Relaxed structures: Fm-3m CaTe(100) on R-3m NaLuS2(10-14)

8 cells of CaTe(100) on 5 of NaLuS2(10-14), with [011] along [3-2-1-1]; the film is strained by −1.6% and −3.9% in the plane and +1.1% along its normal. The learned potential PET-MAD placed the film on the substrate, for up to three pairs of terminations. DFT then relaxed up to 6 Å on each side of the interface, with the rest of the substrate held and the rest of the film rigid, and the same atoms of each slab alone.

The interface (48 Ca, 35 Lu, 35 Na, 70 S and 48 Te atoms), relaxed in r2SCAN+rVV10:
236
Lattice="3.8648 7.9165 0 -15.4593 7.9165 0 0 0 50.4" pbc="T T F"
S -9.658 6.633 7.122
S -5.793 6.633 7.122
S -1.929 6.633 7.122
S 1.936 6.633 7.122
S -9.658 14.549 7.122
Na -7.725 4.527 7.238
Na -3.861 4.527 7.238
Na 0.004 4.527 7.238
Na -11.59 12.443 7.238
Na -7.726 12.443 7.238
S -1.93 2.329 7.35
S -13.525 10.246 7.35
S -9.66 10.246 7.35
S -5.795 10.246 7.35
S -1.93 10.246 7.35
Lu 0.002 0.44 7.449
Lu -11.592 8.357 7.449
Lu -7.728 8.357 7.449
Lu -3.863 8.357 7.449
Lu 0.002 8.357 7.449
S 0.001 0.579 10.019
Lu -1.932 2.466 10.022
Na -9.662 6.378 10.003
Na -5.797 6.378 10.003
Na -1.932 6.378 10.003
Na 1.932 6.378 10.003
S -11.593 8.496 10.019
S -7.728 8.496 10.019
S -3.863 8.496 10.019
S 0.001 8.496 10.019
Lu -13.526 10.383 10.022
Lu -9.661 10.383 10.022
Lu -5.797 10.383 10.022
Lu -1.932 10.383 10.022
Na -9.662 14.295 10.003
S -7.729 4.301 10.119
S -3.864 4.301 10.119
S 0.001 4.301 10.119
S -11.594 12.217 10.119
S -7.729 12.217 10.119
S -1.932 2.478 12.717
S -13.527 10.394 12.717
S -9.662 10.394 12.717
S -5.797 10.394 12.717
S -1.932 10.394 12.717
Na 0 0.369 12.805
Lu -7.73 4.328 12.805
Lu -3.865 4.328 12.805
Lu 0 4.328 12.805
Na -11.595 8.286 12.805
Na -7.73 8.286 12.805
Na -3.865 8.286 12.805
Na 0 8.286 12.805
Lu -11.594 12.244 12.805
Lu -7.73 12.244 12.805
S -9.662 6.177 12.894
S -5.797 6.177 12.894
S -1.932 6.177 12.894
S 1.932 6.177 12.894
S -9.662 14.094 12.894
S -7.73 4.365 15.482
S -3.865 4.365 15.482
S 0 4.365 15.482
S -11.594 12.281 15.482
S -7.73 12.281 15.482
Na -1.932 2.256 15.57
Lu -9.662 6.214 15.57
Lu -5.797 6.214 15.57
Lu -1.932 6.214 15.57
Lu 1.932 6.214 15.57
Na -13.527 10.173 15.57
Na -9.662 10.173 15.57
Na -5.797 10.173 15.57
Na -1.932 10.173 15.57
Lu -9.662 14.131 15.57
S 0 0.148 15.658
S -11.595 8.064 15.658
S -7.73 8.064 15.658
S -3.865 8.064 15.658
S 0 8.064 15.658
S -9.662 6.252 18.246
S -5.797 6.252 18.246
S -1.932 6.252 18.246
S 1.932 6.251 18.246
S -9.662 14.168 18.246
Lu 0 0.185 18.334
Na -7.73 4.143 18.334
Na -3.865 4.143 18.334
Na 0 4.143 18.334
Lu -11.595 8.101 18.334
Lu -7.73 8.101 18.334
Lu -3.865 8.101 18.334
Lu 0 8.101 18.334
Na -11.594 12.059 18.334
Na -7.73 12.059 18.334
S -1.932 2.034 18.423
S -13.527 9.951 18.423
S -9.662 9.951 18.423
S -5.797 9.951 18.423
S -1.932 9.951 18.423
S -0.028 0.204 21.007
S -11.558 8.135 20.997
S -7.729 8.131 21.019
S -3.877 8.143 21
S -0.005 8.155 21.012
S -11.609 11.827 21.019
Na -9.655 13.98 21.041
Lu -1.932 2.044 21.12
Na -1.892 6.02 21.106
Na 1.875 6.028 21.111
Lu -13.535 9.925 21.085
Lu -9.633 9.98 21.085
Lu -5.818 9.994 21.113
Lu -1.943 9.997 21.129
S -7.722 11.879 21.146
S -3.84 3.913 21.212
S 0.002 3.854 21.182
Na -9.647 6.048 21.151
Na -5.806 6.007 21.175
S -3.891 11.844 21.227
Lu -11.594 11.993 23.525
Na -3.844 7.831 23.737
S -13.423 10.018 23.703
S -5.936 10.059 23.75
S -9.651 10.172 23.74
Lu 0.087 3.937 23.816
Lu -3.783 4.047 23.83
S -1.948 10.064 23.765
Lu -7.821 12.066 23.761
S -9.742 13.813 23.783
S -1.802 5.773 23.879
Na -0.043 7.944 23.886
Na 3.78 7.86 23.909
Na -11.505 7.973 23.889
Lu -3.929 11.822 23.873
S -1.924 2.116 23.953
S 1.909 5.743 23.951
Na -7.667 7.837 23.964
S -5.796 5.629 24.138
S -9.654 5.811 24.165
Ca -1.941 2.069 27.103
Te 0.93 3.151 27.064
Ca -9.638 6.075 27.054
Te -4.731 11.026 27.077
Te -8.652 12.905 27.144
Ca -5.788 4.191 27.247
Te -2.929 5.027 27.206
Ca 0.002 6.093 27.185
Te 2.956 7.073 27.243
Te -10.658 9.047 27.184
Te -0.963 9.019 27.189
Te -6.762 7.161 27.287
Ca -13.507 8.031 27.296
Ca -7.708 10.019 27.349
Ca -11.6 12.024 27.448
Ca -3.837 8.032 27.453
Te -1.918 2.113 30.388
Ca 0.946 3.112 30.382
Te -5.787 4.096 30.422
Ca -2.89 5.053 30.414
Te -9.652 6.064 30.374
Te 0.004 6.066 30.388
Ca -6.77 7.064 30.437
Ca 2.899 7.082 30.416
Te -13.514 8.055 30.419
Ca -10.608 9.013 30.397
Ca -0.934 9.042 30.393
Ca -4.803 11.047 30.393
Ca -8.663 12.998 30.402
Te -3.85 8.056 30.487
Te -7.706 10.044 30.452
Te -11.588 12.003 30.477
Ca -1.921 2.116 33.617
Te 0.978 3.105 33.617
Ca -5.786 4.095 33.617
Te -2.887 5.085 33.617
Ca -9.651 6.074 33.617
Ca 0.012 6.074 33.617
Te -6.752 7.064 33.617
Te 2.91 7.064 33.617
Ca -13.515 8.053 33.617
Ca -3.853 8.053 33.617
Te -10.617 9.043 33.617
Te -0.955 9.043 33.617
Ca -7.718 10.032 33.617
Te -4.819 11.022 33.617
Ca -11.583 12.012 33.617
Te -8.684 13.001 33.617
Te -1.921 2.116 36.831
Ca 0.978 3.105 36.831
Te -5.786 4.095 36.831
Ca -2.887 5.085 36.831
Te -9.651 6.074 36.831
Te 0.012 6.074 36.831
Ca -6.752 7.064 36.831
Ca 2.91 7.064 36.831
Te -13.515 8.053 36.831
Te -3.853 8.053 36.831
Ca -10.617 9.043 36.831
Ca -0.955 9.043 36.831
Te -7.718 10.032 36.831
Ca -4.819 11.022 36.831
Te -11.583 12.012 36.831
Ca -8.684 13.001 36.831
Te 0.979 3.108 40.006
Te -2.886 5.088 40.006
Te -6.751 7.067 40.006
Te 2.911 7.067 40.006
Te -10.616 9.046 40.006
Te -0.954 9.046 40.006
Te -4.819 11.025 40.006
Te -8.683 13.004 40.006
Ca -1.919 2.117 40.065
Ca -5.784 4.096 40.065
Ca -9.649 6.076 40.065
Ca 0.013 6.076 40.065
Ca -13.514 8.055 40.065
Ca -3.852 8.055 40.065
Ca -7.717 10.034 40.065
Ca -11.581 12.013 40.065
Ca 0.981 3.106 43.119
Ca -2.883 5.085 43.119
Ca -6.748 7.064 43.119
Ca 2.914 7.064 43.119
Ca -10.613 9.043 43.119
Ca -0.951 9.043 43.119
Ca -4.816 11.022 43.119
Ca -8.681 13.001 43.119
Te -1.917 2.117 43.307
Te -5.782 4.096 43.307
Te -9.647 6.075 43.307
Te 0.015 6.075 43.307
Te -13.512 8.055 43.307
Te -3.85 8.055 43.307
Te -7.714 10.034 43.307
Te -11.579 12.013 43.307

The strained slab of Fm-3m CaTe(100) alone (48 Ca and 48 Te atoms), relaxed in r2SCAN+rVV10:
96
Lattice="3.8648 7.9165 0 -15.4593 7.9165 0 0 0 30.24" pbc="T T F"
Te 0.978 3.106 7.038
Te -2.889 5.084 7.038
Te -6.754 7.064 7.039
Te 2.91 7.064 7.04
Te -10.617 9.043 7.04
Te -0.956 9.043 7.038
Te -4.82 11.021 7.038
Te -8.685 13 7.042
Ca -1.922 2.115 7.228
Ca -5.787 4.094 7.227
Ca -9.651 6.072 7.229
Ca 0.011 6.073 7.227
Ca -3.854 8.05 7.228
Ca -13.515 8.051 7.23
Ca -7.718 10.031 7.228
Ca -11.585 12.01 7.228
Te -1.924 2.115 10.338
Ca 0.975 3.105 10.272
Te -5.791 4.094 10.338
Ca -2.89 5.083 10.272
Te -9.652 6.076 10.339
Te 0.008 6.075 10.338
Ca -6.753 7.062 10.273
Ca 2.908 7.063 10.272
Te -13.518 8.054 10.338
Te -3.856 8.054 10.338
Ca -10.618 9.042 10.271
Ca -0.957 9.042 10.272
Te -7.719 10.034 10.338
Ca -4.82 11.022 10.273
Te -11.586 12.012 10.338
Ca -8.686 12.999 10.276
Ca -1.923 2.115 13.513
Te 0.976 3.105 13.513
Ca -5.788 4.094 13.513
Te -2.889 5.084 13.513
Ca -9.652 6.073 13.513
Ca 0.01 6.073 13.513
Te -6.754 7.063 13.513
Te 2.908 7.063 13.513
Ca -13.517 8.053 13.513
Ca -3.855 8.053 13.513
Te -10.619 9.042 13.513
Te -0.956 9.042 13.513
Ca -7.72 10.032 13.513
Te -4.821 11.021 13.513
Ca -11.585 12.011 13.513
Te -8.686 13 13.513
Te -1.923 2.115 16.727
Ca 0.976 3.105 16.727
Te -5.788 4.094 16.727
Ca -2.889 5.084 16.727
Te -9.652 6.073 16.727
Te 0.01 6.073 16.727
Ca -6.754 7.063 16.727
Ca 2.908 7.063 16.727
Te -13.517 8.053 16.727
Te -3.855 8.053 16.727
Ca -10.619 9.042 16.727
Ca -0.956 9.042 16.727
Te -7.72 10.032 16.727
Ca -4.821 11.021 16.727
Te -11.585 12.011 16.727
Ca -8.686 13 16.727
Te 0.977 3.108 19.901
Te -2.888 5.087 19.901
Te -6.753 7.066 19.901
Te 2.909 7.066 19.901
Te -10.618 9.045 19.901
Te -0.956 9.045 19.901
Te -4.82 11.024 19.901
Te -8.685 13.003 19.901
Ca -1.921 2.117 19.96
Ca -5.786 4.096 19.96
Ca -9.651 6.075 19.96
Ca 0.011 6.075 19.96
Ca -13.516 8.054 19.96
Ca -3.854 8.054 19.96
Ca -7.718 10.033 19.96
Ca -11.583 12.012 19.96
Ca 0.98 3.105 23.014
Ca -2.885 5.084 23.014
Ca -6.75 7.063 23.014
Ca 2.912 7.063 23.014
Ca -10.615 9.042 23.014
Ca -0.953 9.042 23.014
Ca -4.818 11.021 23.014
Ca -8.682 13 23.014
Te -1.919 2.116 23.202
Te -5.784 4.096 23.202
Te -9.649 6.075 23.202
Te 0.013 6.075 23.202
Te -13.513 8.054 23.202
Te -3.851 8.054 23.202
Te -7.716 10.033 23.202
Te -11.581 12.012 23.202
